Relaxed structures from a DFT study of these cases:
- HfCl4 adsorbed on 4H-SiC(0001), with one OH on each top Si atom
- the reaction O-H* + HfCl4 → O-HfCl3* + HCl on 4H-SiC(0001), with one OH on each top Si atom

They can include metastable forms and reference structures, such as a clean host or a free molecule. Learned potentials proposed many of the starting structures, and made any amorphous part.

A slab (C48Cl4H24HfO12Si48), relaxed in r2SCAN+rVV10 with the first 36 atoms held:
137
Lattice="10.6518 0 0 -5.3259 9.2248 0 0 0 30" pbc="T T F"
H 0 0 6
H 5.326 0 6
H 2.663 1.538 6
H 7.989 1.538 6
H 0 3.075 6
H 5.326 3.075 6
H -2.663 4.613 6
H 2.663 4.613 6
H 0 6.15 6
H 5.326 6.15 6
H -2.663 7.688 6
H 2.663 7.688 6
C 0 0 7.098
C 5.326 0 7.098
C 2.663 1.537 7.098
C 7.989 1.537 7.098
C 0 3.075 7.098
C 5.326 3.075 7.098
C -2.663 4.612 7.098
C 2.663 4.612 7.098
C 0 6.15 7.098
C 5.326 6.15 7.098
C -2.663 7.687 7.098
C 2.663 7.687 7.098
Si 3.551 0 7.729
Si 8.876 0 7.729
Si 0.888 1.537 7.729
Si 6.214 1.537 7.729
Si -1.775 3.075 7.729
Si 3.551 3.075 7.729
Si 0.888 4.612 7.729
Si 6.214 4.612 7.729
Si -1.775 6.15 7.729
Si 3.551 6.15 7.729
Si -4.438 7.687 7.729
Si 0.888 7.687 7.729
C 3.551 0 9.617
C 0.889 1.537 9.618
C 6.214 1.537 9.617
C -1.774 3.075 9.615
C 3.549 3.075 9.617
C 0.887 4.612 9.617
C 6.214 4.612 9.617
C 3.55 6.15 9.615
C -1.775 6.152 9.617
C -4.438 7.688 9.617
C 0.888 7.687 9.617
C 3.552 9.224 9.617
Si 5.326 -0.001 10.247
Si 2.664 1.535 10.25
Si 7.991 1.537 10.243
Si 0.001 3.074 10.246
Si 5.324 3.074 10.243
Si -2.661 4.614 10.242
Si 2.663 4.614 10.246
Si 0 6.15 10.248
Si 5.325 6.15 10.244
Si -2.664 7.689 10.248
Si 2.663 7.686 10.247
Si 0.001 0.001 10.25
C 0.001 0.001 12.136
C 2.665 1.534 12.134
C 7.992 1.538 12.125
C 0.002 3.073 12.129
C 5.323 3.073 12.127
C -2.66 4.614 12.125
C 2.663 4.615 12.129
C 0 6.15 12.131
C 5.325 6.15 12.125
C -2.665 7.69 12.131
C 2.662 7.686 12.13
C 0 9.223 12.129
Si 7.101 3.075 12.739
Si 1.775 0 12.781
Si 7.102 0 12.76
Si -0.885 1.539 12.771
Si 4.439 1.531 12.769
Si 1.779 3.074 12.764
Si -0.881 4.611 12.764
Si 4.437 4.615 12.759
Si -3.553 6.152 12.756
Si 1.773 6.151 12.773
Si -0.89 7.686 12.768
Si 4.437 7.687 12.766
C 7.105 0.006 14.647
C 1.783 3.075 14.641
C 7.101 3.077 14.629
C 7.098 6.146 14.644
C 1.772 0.001 14.68
C -0.887 1.541 14.673
C 4.447 1.532 14.671
C -0.882 4.607 14.661
C 4.441 4.61 14.654
C 1.771 6.152 14.669
C -0.893 7.688 14.652
C 4.438 7.68 14.652
Si 7.983 1.548 15.233
Si 5.335 3.074 15.219
Si 7.99 4.607 15.207
Si 2.671 1.542 15.29
Si 0.027 3.074 15.285
Si 2.667 4.609 15.266
Si 5.327 6.146 15.271
Si -0.008 6.156 15.283
Si -2.661 7.679 15.283
Si 2.669 7.694 15.271
Si 0.005 9.209 15.285
Si 5.319 9.215 15.285
O 10.633 0.017 16.929
O 2.832 1.579 16.916
O 7.872 1.734 16.896
O 0.281 3.087 16.897
O 5.479 3.077 16.9
O 7.95 4.483 16.89
O 2.858 4.61 16.896
O -0.028 6.121 16.925
O 5.452 6.193 16.907
O -2.557 7.541 16.912
O 2.811 7.779 16.911
O 0.037 8.984 16.898
H 2.025 1.673 17.437
H 4.633 3.191 17.387
H 2.069 4.472 17.437
H -2.33 5.247 17.384
H -0.397 6.91 17.35
H -3.367 7.433 17.429
H 1.988 7.84 17.414
H 4.831 8.521 17.362
H 8.433 1.167 17.452
H 4.757 5.818 17.471
H 5.491 0.435 17.592
H -0.395 2.985 17.599
Hf 7.016 3.325 18.568
Cl 6.224 1.198 19.438
Cl 9.207 2.5 19.351
Cl 4.909 4.162 19.472
Cl -2.823 5.383 19.583

A slab (C48Cl4H24HfO12Si48), relaxed in r2SCAN+rVV10 with the first 36 atoms held:
137
Lattice="10.6518 0 0 -5.3259 9.2248 0 0 0 30" pbc="T T F"
H 0 0 6
H 5.326 0 6
H 2.663 1.538 6
H 7.989 1.538 6
H 0 3.075 6
H 5.326 3.075 6
H -2.663 4.613 6
H 2.663 4.613 6
H 0 6.15 6
H 5.326 6.15 6
H -2.663 7.688 6
H 2.663 7.688 6
C 0 0 7.098
C 5.326 0 7.098
C 2.663 1.537 7.098
C 7.989 1.537 7.098
C 0 3.075 7.098
C 5.326 3.075 7.098
C -2.663 4.612 7.098
C 2.663 4.612 7.098
C 0 6.15 7.098
C 5.326 6.15 7.098
C -2.663 7.687 7.098
C 2.663 7.687 7.098
Si 3.551 0 7.729
Si 8.876 0 7.729
Si 0.888 1.537 7.729
Si 6.214 1.537 7.729
Si -1.775 3.075 7.729
Si 3.551 3.075 7.729
Si 0.888 4.612 7.729
Si 6.214 4.612 7.729
Si -1.775 6.15 7.729
Si 3.551 6.15 7.729
Si -4.438 7.687 7.729
Si 0.888 7.687 7.729
C 3.551 0.001 9.617
C 8.877 0.001 9.617
C 0.888 1.536 9.617
C 6.214 1.536 9.617
C -1.775 3.076 9.617
C 3.551 3.076 9.617
C 0.888 4.611 9.617
C 6.214 4.611 9.617
C -1.775 6.151 9.617
C 3.551 6.151 9.617
C -4.438 7.686 9.617
C 0.888 7.686 9.617
Si 2.663 1.539 10.246
Si 7.989 1.539 10.246
Si 0.001 3.073 10.246
Si 5.326 3.073 10.246
Si -2.662 4.614 10.246
Si 2.663 4.614 10.246
Si 0 6.148 10.247
Si 5.326 6.148 10.246
Si -2.662 7.689 10.246
Si 2.663 7.689 10.247
Si -5.326 9.223 10.246
Si 0.001 9.223 10.247
C 2.664 1.542 12.129
C 7.989 1.541 12.129
C 0.001 3.071 12.129
C 5.326 3.07 12.129
C -2.662 4.617 12.128
C 2.664 4.617 12.13
C 0.001 6.145 12.13
C 5.326 6.146 12.129
C -2.662 7.691 12.13
C 2.663 7.692 12.131
C 0 9.221 12.13
C 5.327 9.22 12.128
Si 1.776 0.006 12.764
Si 7.101 0.006 12.766
Si 4.439 1.531 12.765
Si 9.766 1.531 12.762
Si 1.776 3.081 12.764
Si 7.102 3.081 12.763
Si -0.887 4.606 12.764
Si 4.439 4.606 12.764
Si -3.551 6.156 12.763
Si 1.776 6.156 12.766
Si -0.887 7.681 12.765
Si 4.438 7.681 12.765
C 1.781 0.016 14.654
C 7.106 0.018 14.66
C 4.444 1.521 14.657
C 9.773 1.521 14.652
C 1.782 3.092 14.656
C 7.108 3.092 14.653
C -0.882 4.596 14.657
C 4.444 4.596 14.655
C -3.546 6.165 14.654
C 1.781 6.167 14.658
C -0.881 7.671 14.656
C 4.444 7.671 14.657
Si 2.675 1.556 15.266
Si 8.005 1.558 15.26
Si 0.013 3.055 15.265
Si 5.341 3.057 15.261
Si -2.65 4.631 15.266
Si 2.676 4.631 15.264
Si 0.012 6.13 15.266
Si 5.338 6.131 15.266
Si -2.652 7.705 15.26
Si 2.675 7.707 15.268
Si -5.313 9.206 15.265
Si 0.01 9.207 15.269
O 2.772 1.625 16.915
O 8.125 1.636 16.905
O 0.118 2.979 16.913
O 5.458 2.988 16.909
O -2.547 4.707 16.914
O 2.785 4.703 16.913
O 0.114 6.059 16.915
O 5.442 6.057 16.915
O -2.546 7.772 16.907
O 2.781 7.782 16.917
O -5.211 9.133 16.913
O 0.092 9.127 16.923
H 1.974 1.992 17.326
H 7.335 1.995 17.338
H -0.679 2.61 17.324
H 4.633 2.716 17.341
H 1.985 5.057 17.332
H 7.304 5.066 17.328
H -0.684 5.694 17.329
H 4.641 5.699 17.329
H -3.332 8.149 17.33
H 1.987 8.149 17.336
H -0.69 8.698 17.308
H 4.642 8.769 17.325
Cl 3.885 2.957 19.85
Cl 7.154 1.019 19.937
Cl -1.473 8.38 19.929
Hf 4.953 1.06 20.612
Cl 4.915 1.111 22.908

A slab (C48Cl4H24HfO12Si48), relaxed in r2SCAN+rVV10 with the first 36 atoms held:
137
Lattice="10.6518 0 0 -5.3259 9.2248 0 0 0 30" pbc="T T F"
H 0 0 6
H 5.326 0 6
H 2.663 1.538 6
H 7.989 1.538 6
H 0 3.075 6
H 5.326 3.075 6
H -2.663 4.613 6
H 2.663 4.613 6
H 0 6.15 6
H 5.326 6.15 6
H -2.663 7.688 6
H 2.663 7.688 6
C 0 0 7.098
C 5.326 0 7.098
C 2.663 1.537 7.098
C 7.989 1.537 7.098
C 0 3.075 7.098
C 5.326 3.075 7.098
C -2.663 4.612 7.098
C 2.663 4.612 7.098
C 0 6.15 7.098
C 5.326 6.15 7.098
C -2.663 7.687 7.098
C 2.663 7.687 7.098
Si 3.551 0 7.729
Si 8.876 0 7.729
Si 0.888 1.537 7.729
Si 6.214 1.537 7.729
Si -1.775 3.075 7.729
Si 3.551 3.075 7.729
Si 0.888 4.612 7.729
Si 6.214 4.612 7.729
Si -1.775 6.15 7.729
Si 3.551 6.15 7.729
Si -4.438 7.687 7.729
Si 0.888 7.687 7.729
C 8.876 -0.001 9.617
C 0.888 1.539 9.617
C 6.214 1.539 9.617
C -1.775 3.074 9.617
C 3.551 3.074 9.617
C 0.888 4.614 9.617
C 6.214 4.613 9.617
C -1.775 6.149 9.617
C 3.551 6.149 9.616
C -4.438 7.689 9.617
C 0.888 7.688 9.617
C -1.775 9.224 9.617
Si 0 0.002 10.245
Si 5.326 0.001 10.246
Si 2.664 1.536 10.246
Si 7.989 1.536 10.247
Si 0 3.077 10.247
Si 5.327 3.076 10.246
Si -2.662 4.611 10.246
Si 2.664 4.611 10.245
Si 0 6.151 10.247
Si 5.326 6.151 10.246
Si -2.663 7.686 10.246
Si 2.663 7.686 10.246
C 0 0.005 12.128
C 5.327 0.004 12.13
C 2.664 1.533 12.128
C 7.989 1.533 12.13
C 0 3.08 12.131
C 5.327 3.079 12.13
C 2.664 4.608 12.128
C 7.99 4.608 12.13
C 0 6.153 12.131
C 5.327 6.154 12.129
C -2.662 7.683 12.13
C 2.663 7.683 12.129
Si -0.887 1.544 12.764
Si 4.439 1.543 12.764
Si 1.777 3.069 12.762
Si 7.103 3.069 12.765
Si -0.889 4.619 12.769
Si 4.439 4.619 12.763
Si 1.776 6.144 12.764
Si 7.102 6.143 12.764
Si -0.887 7.693 12.765
Si 4.439 7.694 12.762
Si -3.551 9.219 12.763
Si 1.776 9.218 12.765
C -0.882 1.554 14.656
C 4.444 1.554 14.655
C 1.783 3.059 14.652
C 7.109 3.059 14.657
C -0.883 4.629 14.666
C 4.445 4.629 14.654
C 1.782 6.133 14.655
C 7.108 6.133 14.655
C -0.882 7.704 14.657
C 4.443 7.705 14.653
C -3.546 9.209 14.654
C 1.781 9.208 14.657
Si 0.012 0.019 15.265
Si 5.338 0.019 15.267
Si 2.676 1.519 15.264
Si 8.002 1.518 15.264
Si 0.016 3.092 15.262
Si 5.338 3.094 15.261
Si -2.653 4.595 15.274
Si 2.677 4.593 15.265
Si 0.014 6.17 15.267
Si 5.338 6.171 15.261
Si -2.652 7.669 15.263
Si 2.676 7.668 15.265
O 0.114 0.089 16.914
O 5.441 0.093 16.915
O 2.784 1.444 16.912
O 8.112 1.446 16.913
O 0.153 3.15 16.907
O 5.449 3.166 16.91
O -2.595 4.514 16.932
O 2.785 4.517 16.913
O 0.131 6.243 16.913
O 5.44 6.25 16.907
O -2.552 7.597 16.909
O 2.782 7.592 16.913
H 4.639 0.449 17.329
H 9.962 0.44 17.327
H 1.981 1.096 17.33
H 7.313 1.092 17.334
H 4.655 3.531 17.331
H 7.237 4.125 17.286
H 1.987 4.152 17.326
H -0.65 6.621 17.346
H 4.639 6.606 17.323
H -3.358 7.249 17.324
H 1.984 7.225 17.326
H -0.652 3.422 17.371
Cl 6.11 4.804 19.827
Cl -1.22 2.961 19.878
Cl -1.299 6.792 19.905
Hf -2.359 4.85 20.552
Cl -2.399 4.834 22.848

A slab (C48Cl4H24HfO12Si48), relaxed in r2SCAN+rVV10 with the first 36 atoms held:
137
Lattice="10.6518 0 0 -5.3259 9.2248 0 0 0 30" pbc="T T F"
H 0 0 6
H 5.326 0 6
H 2.663 1.538 6
H 7.989 1.538 6
H 0 3.075 6
H 5.326 3.075 6
H -2.663 4.613 6
H 2.663 4.613 6
H 0 6.15 6
H 5.326 6.15 6
H -2.663 7.688 6
H 2.663 7.688 6
C 0 0 7.098
C 5.326 0 7.098
C 2.663 1.537 7.098
C 7.989 1.537 7.098
C 0 3.075 7.098
C 5.326 3.075 7.098
C -2.663 4.612 7.098
C 2.663 4.612 7.098
C 0 6.15 7.098
C 5.326 6.15 7.098
C -2.663 7.687 7.098
C 2.663 7.687 7.098
Si 3.551 0 7.729
Si 8.876 0 7.729
Si 0.888 1.537 7.729
Si 6.214 1.537 7.729
Si -1.775 3.075 7.729
Si 3.551 3.075 7.729
Si 0.888 4.612 7.729
Si 6.214 4.612 7.729
Si -1.775 6.15 7.729
Si 3.551 6.15 7.729
Si -4.438 7.687 7.729
Si 0.888 7.687 7.729
C 3.551 0.001 9.616
C 0.888 1.538 9.619
C 6.215 1.537 9.616
C -1.775 3.075 9.616
C 3.55 3.074 9.617
C 0.889 4.612 9.617
C 6.213 4.612 9.617
C -1.775 6.151 9.617
C 3.55 6.151 9.616
C -4.437 7.687 9.617
C 0.887 7.686 9.617
C 3.553 9.223 9.617
Si 0.003 0 10.249
Si 5.326 0 10.246
Si 7.992 1.535 10.242
Si 0 3.077 10.247
Si 5.324 3.074 10.243
Si -2.661 4.614 10.242
Si 2.664 4.613 10.248
Si 0.001 6.147 10.248
Si 5.324 6.15 10.244
Si -2.662 7.69 10.247
Si 2.661 7.688 10.247
Si 2.663 1.535 10.25
C 0.004 -0.001 12.133
C 5.325 0 12.129
C 2.662 1.534 12.135
C 7.994 1.535 12.124
C 0.001 3.078 12.131
C 5.323 3.073 12.127
C -2.663 4.614 12.127
C 2.667 4.613 12.13
C 0.001 6.144 12.131
C 5.322 6.152 12.125
C -2.66 7.69 12.129
C 2.659 7.689 12.128
Si 7.101 3.071 12.735
Si 7.098 0.001 12.764
Si -0.879 1.538 12.762
Si 4.436 1.534 12.767
Si 1.778 3.076 12.767
Si -0.888 4.612 12.772
Si 4.441 4.614 12.767
Si 1.777 6.149 12.77
Si -3.556 6.158 12.751
Si -0.883 7.682 12.764
Si 4.432 7.69 12.766
Si -3.549 9.222 12.783
C 1.778 3.078 14.644
C 7.1 3.068 14.625
C 7.089 6.158 14.633
C -0.875 7.676 14.645
C 4.425 7.69 14.646
C 7.096 0.013 14.66
C -0.877 1.543 14.654
C 4.438 1.536 14.665
C -0.904 4.609 14.686
C 4.45 4.61 14.667
C 1.779 6.148 14.654
C -3.549 9.216 14.691
Si 7.999 1.547 15.207
Si 5.336 3.07 15.231
Si 7.951 4.616 15.195
Si 2.664 1.546 15.285
Si 0.021 3.076 15.288
Si 2.674 4.613 15.281
Si 0.017 6.142 15.284
Si 5.312 6.169 15.28
Si -2.645 7.664 15.27
Si 2.658 7.691 15.287
Si -0.011 9.213 15.282
Si 5.31 9.218 15.284
O 10.489 0.069 16.917
O 2.799 1.577 16.919
O 8.013 1.705 16.903
O 0.235 3.024 16.905
O 5.517 3.044 16.906
O 2.841 4.597 16.908
O 7.734 4.552 16.865
O 0.227 6.096 16.913
O 5.307 6.388 16.889
O -2.588 7.44 16.906
O 2.688 7.771 16.918
O -0.114 9.025 16.901
H 8.623 1.068 17.34
H -2.818 5.425 17.3
H 2.006 1.86 17.398
H 4.703 2.838 17.406
H 2.04 4.757 17.422
H 1.852 7.593 17.369
H -1.946 8.009 17.36
H 5.167 8.432 17.366
H -0.454 5.812 17.547
H 5.33 0.49 17.585
H -0.349 3.387 17.602
H 5.325 5.708 17.58
Hf 7.265 3.035 18.55
Cl -1.32 4.424 19.158
Cl 5.422 1.619 19.356
Cl 6.059 4.858 19.518
Cl 8.568 1.441 19.761

A slab (C48Cl4H24HfO12Si48), relaxed in r2SCAN+rVV10 with the first 36 atoms held:
137
Lattice="10.6518 0 0 -5.3259 9.2248 0 0 0 30" pbc="T T F"
H 0 0 6
H 5.326 0 6
H 2.663 1.538 6
H 7.989 1.538 6
H 0 3.075 6
H 5.326 3.075 6
H -2.663 4.613 6
H 2.663 4.613 6
H 0 6.15 6
H 5.326 6.15 6
H -2.663 7.688 6
H 2.663 7.688 6
C 0 0 7.098
C 5.326 0 7.098
C 2.663 1.537 7.098
C 7.989 1.537 7.098
C 0 3.075 7.098
C 5.326 3.075 7.098
C -2.663 4.612 7.098
C 2.663 4.612 7.098
C 0 6.15 7.098
C 5.326 6.15 7.098
C -2.663 7.687 7.098
C 2.663 7.687 7.098
Si 3.551 0 7.729
Si 8.876 0 7.729
Si 0.888 1.537 7.729
Si 6.214 1.537 7.729
Si -1.775 3.075 7.729
Si 3.551 3.075 7.729
Si 0.888 4.612 7.729
Si 6.214 4.612 7.729
Si -1.775 6.15 7.729
Si 3.551 6.15 7.729
Si -4.438 7.687 7.729
Si 0.888 7.687 7.729
C 3.551 0.001 9.617
C 8.877 0.001 9.617
C 0.888 1.537 9.617
C 6.214 1.536 9.617
C -1.775 3.076 9.617
C 3.551 3.076 9.616
C 0.888 4.611 9.617
C 6.214 4.611 9.617
C -1.775 6.151 9.617
C 3.551 6.151 9.617
C -4.438 7.686 9.617
C 0.888 7.686 9.617
Si 2.663 1.539 10.246
Si 7.989 1.539 10.246
Si 0 3.074 10.247
Si 5.326 3.073 10.246
Si -2.662 4.614 10.247
Si 2.664 4.614 10.246
Si 0 6.148 10.247
Si 5.327 6.148 10.246
Si -2.663 7.689 10.246
Si 2.663 7.689 10.246
Si -5.326 9.223 10.246
Si 0 9.223 10.245
C 2.663 1.542 12.128
C 7.989 1.542 12.129
C 0 3.071 12.131
C 5.327 3.07 12.128
C -2.662 4.617 12.13
C 2.664 4.617 12.128
C 0 6.145 12.131
C 5.327 6.146 12.13
C -2.663 7.692 12.13
C 2.664 7.692 12.128
C 0 9.22 12.128
C 5.326 9.221 12.129
Si 1.775 0.006 12.764
Si 7.101 0.006 12.763
Si 4.438 1.531 12.762
Si 9.765 1.531 12.765
Si 1.776 3.082 12.764
Si 7.102 3.081 12.764
Si -0.889 4.606 12.769
Si 4.439 4.606 12.763
Si -3.549 6.156 12.765
Si 1.777 6.156 12.763
Si -0.887 7.681 12.764
Si 4.439 7.681 12.764
C 1.781 0.017 14.657
C 7.106 0.016 14.653
C 4.443 1.52 14.652
C 9.77 1.521 14.657
C 1.782 3.092 14.654
C 7.107 3.092 14.655
C -0.884 4.596 14.665
C 4.445 4.596 14.654
C -3.544 6.166 14.657
C 1.783 6.166 14.653
C -0.882 7.671 14.655
C 4.444 7.672 14.655
Si 2.676 1.558 15.264
Si 7.999 1.556 15.262
Si 0.014 3.055 15.267
Si 5.337 3.054 15.261
Si -2.653 4.63 15.274
Si 2.677 4.632 15.264
Si 0.016 6.133 15.263
Si 5.338 6.131 15.262
Si -2.65 7.707 15.264
Si 2.676 7.707 15.265
Si -5.314 9.206 15.267
Si 0.012 9.206 15.264
O 2.781 1.634 16.913
O 8.097 1.627 16.908
O 0.132 2.982 16.913
O 5.439 2.973 16.907
O -2.595 4.71 16.931
O 2.784 4.708 16.912
O 0.151 6.074 16.907
O 5.448 6.057 16.91
O -2.539 7.782 16.912
O 2.784 7.784 16.912
O -5.211 9.135 16.916
O 0.115 9.137 16.913
H 1.984 2.003 17.324
H 7.292 1.976 17.322
H -0.647 2.599 17.347
H 4.639 2.612 17.321
H 1.986 5.075 17.326
H 7.239 5.101 17.288
H 4.655 5.69 17.331
H -3.335 8.143 17.333
H 1.984 8.14 17.33
H -0.688 8.783 17.327
H 4.64 8.777 17.329
H -0.653 5.798 17.371
Cl 6.124 4.361 19.833
Cl -1.273 2.402 19.899
Cl -1.227 6.24 19.885
Hf -2.343 4.336 20.555
Cl -2.38 4.345 22.852

A slab (C48Cl4H24HfO12Si48), relaxed in r2SCAN+rVV10 with the first 36 atoms held:
137
Lattice="10.6518 0 0 -5.3259 9.2248 0 0 0 30" pbc="T T F"
H 0 0 6
H 5.326 0 6
H 2.663 1.538 6
H 7.989 1.538 6
H 0 3.075 6
H 5.326 3.075 6
H -2.663 4.613 6
H 2.663 4.613 6
H 0 6.15 6
H 5.326 6.15 6
H -2.663 7.688 6
H 2.663 7.688 6
C 0 0 7.098
C 5.326 0 7.098
C 2.663 1.537 7.098
C 7.989 1.537 7.098
C 0 3.075 7.098
C 5.326 3.075 7.098
C -2.663 4.612 7.098
C 2.663 4.612 7.098
C 0 6.15 7.098
C 5.326 6.15 7.098
C -2.663 7.687 7.098
C 2.663 7.687 7.098
Si 3.551 0 7.729
Si 8.876 0 7.729
Si 0.888 1.537 7.729
Si 6.214 1.537 7.729
Si -1.775 3.075 7.729
Si 3.551 3.075 7.729
Si 0.888 4.612 7.729
Si 6.214 4.612 7.729
Si -1.775 6.15 7.729
Si 3.551 6.15 7.729
Si -4.438 7.687 7.729
Si 0.888 7.687 7.729
C 3.551 -0.001 9.616
C 8.876 0.002 9.617
C 0.887 1.537 9.616
C 6.214 1.538 9.617
C -1.776 3.077 9.618
C 3.553 3.075 9.617
C 0.888 4.612 9.616
C 6.214 4.612 9.618
C -1.776 6.149 9.618
C 3.552 6.151 9.616
C -4.438 7.687 9.617
C 0.887 7.686 9.616
Si 0 -0.001 10.246
Si 5.326 -0.001 10.244
Si 2.663 1.537 10.244
Si 7.989 1.54 10.249
Si 0 3.075 10.245
Si 5.328 3.074 10.249
Si 2.665 4.613 10.244
Si 0 6.148 10.245
Si 5.327 6.15 10.248
Si -2.663 7.687 10.247
Si 2.663 7.688 10.244
Si 7.987 4.612 10.251
C 5.326 -0.001 12.125
C 2.662 1.538 12.125
C 7.99 1.542 12.133
C -0.001 3.074 12.127
C 5.329 3.074 12.134
C 2.666 4.614 12.126
C 7.985 4.613 12.139
C -0.001 6.146 12.127
C 5.327 6.149 12.133
C -2.662 7.687 12.131
C 2.662 7.689 12.125
C 5.326 9.222 12.128
Si 1.776 0.001 12.763
Si 7.102 0.003 12.76
Si -0.885 1.535 12.764
Si 4.436 1.536 12.759
Si 1.776 3.078 12.757
Si 7.102 3.075 12.782
Si -0.889 4.609 12.764
Si 4.44 4.61 12.764
Si -3.55 6.154 12.773
Si 1.775 6.151 12.757
Si -0.885 7.685 12.761
Si 4.436 7.686 12.764
C 7.103 0.006 14.645
C 4.436 1.533 14.646
C 1.78 3.083 14.645
C 1.778 6.152 14.645
C 1.777 0.002 14.652
C -0.881 1.534 14.654
C 7.105 3.078 14.694
C -0.886 4.605 14.656
C 4.444 4.606 14.657
C -3.549 6.159 14.673
C -0.88 7.68 14.651
C 4.435 7.683 14.655
Si 0.001 9.22 15.25
Si 2.666 1.543 15.258
Si 7.998 1.535 15.278
Si 0.014 3.069 15.254
Si 5.325 3.063 15.278
Si -2.65 4.626 15.283
Si 2.673 4.619 15.253
Si 0.013 6.141 15.256
Si 5.327 6.147 15.264
Si -2.653 7.696 15.276
Si 2.661 7.692 15.263
Si 5.327 9.221 15.265
O 10.586 0.042 16.915
O 2.737 1.575 16.91
O 8.026 1.554 16.933
O 0.169 3.047 16.9
O 5.352 3.001 16.929
O 2.797 4.649 16.905
O -2.507 4.686 16.928
O 0.152 6.107 16.906
O 5.394 6.153 16.917
O -2.651 7.664 16.922
O 2.703 7.711 16.913
O -0.052 9.142 16.897
H 5.552 0.728 17.346
H 8.546 0.819 17.296
H 1.894 1.833 17.315
H 4.464 2.97 17.317
H 4.572 5.848 17.332
H 1.832 7.603 17.322
H -2.11 8.362 17.319
H 5.472 8.422 17.337
H -0.652 2.937 17.4
H 1.952 4.802 17.352
H 7.367 5.039 17.385
H -0.686 5.921 17.355
Cl 5.856 1.039 19.847
Cl -1.197 2.458 19.823
Cl 6.413 4.851 19.765
Hf 7.244 2.797 20.404
Cl 7.24 2.845 22.697

A slab (C48H24O12Si48), relaxed in r2SCAN+rVV10 with the first 36 atoms held:
132
Lattice="10.6518 0 0 -5.3259 9.2248 0 0 0 30" pbc="T T F"
H 0 0 6
H 5.326 0 6
H 2.663 1.538 6
H 7.989 1.538 6
H 0 3.075 6
H 5.326 3.075 6
H -2.663 4.613 6
H 2.663 4.613 6
H 0 6.15 6
H 5.326 6.15 6
H -2.663 7.688 6
H 2.663 7.688 6
C 0 0 7.098
C 5.326 0 7.098
C 2.663 1.537 7.098
C 7.989 1.537 7.098
C 0 3.075 7.098
C 5.326 3.075 7.098
C -2.663 4.612 7.098
C 2.663 4.612 7.098
C 0 6.15 7.098
C 5.326 6.15 7.098
C -2.663 7.687 7.098
C 2.663 7.687 7.098
Si 3.551 0 7.729
Si 8.876 0 7.729
Si 0.888 1.537 7.729
Si 6.214 1.537 7.729
Si -1.775 3.075 7.729
Si 3.551 3.075 7.729
Si 0.888 4.612 7.729
Si 6.214 4.612 7.729
Si -1.775 6.15 7.729
Si 3.551 6.15 7.729
Si -4.438 7.687 7.729
Si 0.888 7.687 7.729
C 3.55 -0.001 9.617
C 8.876 0.001 9.617
C 0.887 1.537 9.616
C 6.214 1.537 9.617
C -1.776 3.076 9.618
C 3.552 3.075 9.617
C 0.889 4.612 9.616
C 6.214 4.612 9.618
C -1.776 6.149 9.618
C 3.552 6.15 9.617
C -4.437 7.687 9.617
C 0.887 7.687 9.616
Si 0 -0.001 10.245
Si 5.326 0 10.245
Si 2.663 1.538 10.244
Si 7.989 1.54 10.248
Si 0 3.075 10.244
Si 5.328 3.075 10.248
Si 2.665 4.613 10.244
Si 0 6.149 10.245
Si 5.327 6.15 10.248
Si -2.662 7.686 10.247
Si 2.663 7.688 10.244
Si 7.987 4.612 10.251
C 5.326 0 12.126
C 2.662 1.539 12.125
C 7.99 1.541 12.132
C 0 3.075 12.126
C 5.329 3.074 12.134
C 2.665 4.613 12.126
C 7.986 4.613 12.139
C -0.001 6.148 12.128
C 5.328 6.149 12.133
C -2.661 7.686 12.131
C 2.662 7.688 12.125
C 5.326 9.222 12.126
Si 1.776 0 12.761
Si 7.102 0.002 12.76
Si -0.884 1.535 12.761
Si 4.436 1.536 12.761
Si 1.775 3.077 12.758
Si 7.102 3.073 12.78
Si -0.889 4.611 12.764
Si 4.44 4.611 12.763
Si -3.55 6.154 12.775
Si 1.775 6.151 12.757
Si -0.884 7.688 12.764
Si 4.436 7.686 12.763
C 1.779 0.001 14.646
C 7.103 0.004 14.645
C -0.879 1.533 14.649
C 4.436 1.536 14.648
C 1.778 3.081 14.649
C 1.779 6.15 14.646
C 7.105 3.074 14.689
C -0.886 4.607 14.655
C 4.444 4.609 14.655
C -3.548 6.157 14.678
C -0.878 7.684 14.657
C 4.436 7.684 14.655
Si 5.328 0.001 15.258
Si 2.664 1.539 15.258
Si 8.001 1.531 15.276
Si 0.011 3.069 15.255
Si 5.325 3.067 15.274
Si -2.649 4.62 15.282
Si 2.674 4.617 15.251
Si 0.013 6.143 15.256
Si 5.328 6.149 15.269
Si -2.653 7.696 15.277
Si 2.663 7.691 15.26
Si -5.322 9.221 15.26
O 10.606 0.041 16.911
O 2.721 1.557 16.909
O 8.034 1.552 16.925
O 0.138 3.045 16.906
O 5.357 3.025 16.925
O 2.799 4.635 16.905
O -2.489 4.656 16.924
O 0.149 6.115 16.907
O 5.385 6.154 16.922
O -2.652 7.677 16.923
O 2.706 7.703 16.911
O -0.042 9.18 16.91
H 5.519 0.801 17.321
H 8.493 0.783 17.298
H 1.867 1.776 17.31
H 4.479 3.122 17.322
H 4.534 5.93 17.327
H 1.839 7.562 17.318
H -2.123 8.389 17.312
H 5.543 8.433 17.329
H -0.709 2.94 17.362
H 1.949 4.741 17.354
H 7.342 4.812 17.409
H -0.691 5.939 17.356
